Relaxed structures from a DFT study of the aqueous equilibrium [Cu(H2O)6]²⁺ + C2H3N ⇌ [Cu(C2H3N)(H2O)4]²⁺ + 2 H2O; ligand, in any protonation state: acetonitrile

They can include metastable forms and fragments. Learned potentials proposed many of the starting structures.

A dissolved species (2 C, 1 Cu, 13 H, 1 N and 5 O atoms, charge +2, doublet), relaxed in B3LYP-D4 in a continuum of water:
22
pbc="F F F"
Cu -0.088 0.189 0.633
C -0.025 -1.106 -3.754
C -0.042 -0.695 -2.367
N -0.056 -0.367 -1.261
H -1.06 -1.213 -4.112
H 0.497 -0.343 -4.352
H 0.499 -2.069 -3.84
O 0.957 1.887 0.188
O -2.068 1.376 0.36
O -1.204 -1.454 1.125
O -0.161 0.722 2.579
O 1.868 -0.981 1.112
H 1.379 2.284 0.97
H 1.673 1.763 -0.458
H -1.954 2.338 0.414
H -2.746 1.171 1.024
H -0.88 -2.289 0.748
H -1.23 -1.594 2.087
H -0.514 1.619 2.718
H 0.71 0.71 3.012
H 2.635 -0.408 1.273
H 1.81 -1.54 1.903

A dissolved species (2 C, 1 Cu, 11 H, 1 N and 4 O atoms, charge +2, doublet), relaxed in B3LYP-D4 in a continuum of water:
19
pbc="F F F"
Cu -0.644 -0.523 0.259
C 2.334 2.937 0.384
C 1.394 1.839 0.352
N 0.644 0.963 0.326
H 3.133 2.749 -0.349
H 1.809 3.871 0.131
H 2.765 3.014 1.394
O 0.658 -1.724 1.201
O -2.112 0.76 -0.225
O -0.238 -1.224 -1.812
O -2.094 -1.88 0.578
H -2.899 0.321 -0.594
H 0.49 -2.673 1.067
H -2.056 -2.623 -0.05
H -1.025 -1.304 -2.375
H -2.078 -2.285 1.464
H 0.194 -2.092 -1.861
H 1.592 -1.581 0.97
H -1.87 1.456 -0.861

A dissolved species (2 C, 1 Cu, 9 H, 1 N and 3 O atoms, charge +2, doublet), relaxed in B3LYP-D4 in a continuum of water:
16
pbc="F F F"
Cu 0.582 0.65 -0.654
C -1.589 -2.026 2.301
C -0.907 -1.179 1.352
N -0.36 -0.501 0.595
H -1.642 -1.508 3.271
H -2.606 -2.233 1.933
H -1.032 -2.968 2.41
O -0.315 2.253 0.096
O 1.619 1.822 -1.849
O 1.63 -0.891 -1.331
H -0.554 2.951 -0.54
H 1.227 -1.768 -1.203
H 1.273 2.716 -2.022
H -1.117 2.08 0.621
H 1.916 -0.858 -2.262
H 1.875 1.46 -2.716

A dissolved species (2 C, 1 Cu, 13 H, 1 N and 5 O atoms, charge +2, doublet), relaxed in B3LYP-D4 in a continuum of water:
22
pbc="F F F"
Cu 0.293 -0.648 0.012
C -1.322 3.631 0.147
C -0.81 2.279 0.105
N -0.403 1.201 0.07
H -1.869 3.842 -0.784
H -2 3.736 1.008
H -0.481 4.334 0.25
O 2.468 0.115 0.245
O -1.832 -1.483 -0.379
O 1.038 -2.516 0.001
O 0.035 -0.798 2.046
O 0.596 -0.503 -2.021
H 1.542 -0.509 -2.249
H 3.06 -0.554 0.623
H -1.826 -2.384 -0.741
H 1.1 -2.901 -0.89
H 0.372 -1.623 2.435
H 0.203 -1.238 -2.522
H -2.335 -0.962 -1.024
H 0.518 -3.149 0.524
H 2.552 0.881 0.833
H -0.9 -0.751 2.312

A dissolved species with 12 outer waters (2 C, 1 Cu, 37 H, 1 N and 17 O atoms, charge +2, doublet), relaxed in B3LYP-D4 in a continuum of water:
58
pbc="F F F"
Cu 0.526 0.027 -0.412
C -0.239 -1.417 -4.703
C 0.025 -0.943 -3.361
N 0.229 -0.569 -2.29
H -1.319 -1.6 -4.814
H 0.086 -0.657 -5.429
H 0.314 -2.353 -4.873
O 0.85 1.906 -1.11
O -1.761 0.453 -0.144
O 0.317 -1.892 0.181
O 1.029 0.451 1.466
O 3.075 -0.204 -0.798
H 1.248 2.552 -0.466
H 1.497 1.856 -1.865
H -1.883 1.418 -0.315
H -2.103 0.285 0.764
H -0.311 -2.432 -0.395
H -0.059 -1.981 1.095
H 0.393 0.986 2.01
H 1.91 0.903 1.518
H 3.398 0.354 -0.064
H 3.202 -1.14 -0.522
O -3.031 -1.217 -1.89
H -3.963 -1.278 -1.633
H -2.63 -0.561 -1.265
O 1.82 3.787 0.575
H 0.965 4.02 1.021
H 2.105 4.586 0.106
O -0.738 1.785 3.011
H -0.498 1.798 3.95
H -1.491 1.145 2.927
O -2.527 -0.133 2.43
H -2.064 -1.001 2.548
H -3.441 -0.258 2.725
O -0.672 4.101 1.612
H -0.968 4.872 2.119
H -0.774 3.318 2.21
O -2.387 -4.438 1.256
H -3.346 -4.454 1.406
H -2.092 -5.346 1.433
O -1.691 3.128 -0.806
H -1.438 3.567 0.037
H -0.83 2.851 -1.178
O -1.032 -2.385 2.481
H -1.523 -3.178 2.153
H -0.592 -2.659 3.301
O 2.737 1.409 -2.967
H 3.049 0.743 -2.31
H 3.453 2.058 -3.034
O -1.431 -3.326 -1.17
H -2.081 -2.637 -1.455
H -1.849 -3.777 -0.406
O 3.408 1.694 1.303
H 3.982 1.814 2.074
H 2.997 2.571 1.118
O 2.91 -2.858 -0.063
H 1.966 -2.638 0.108
H 3.274 -3.104 0.801
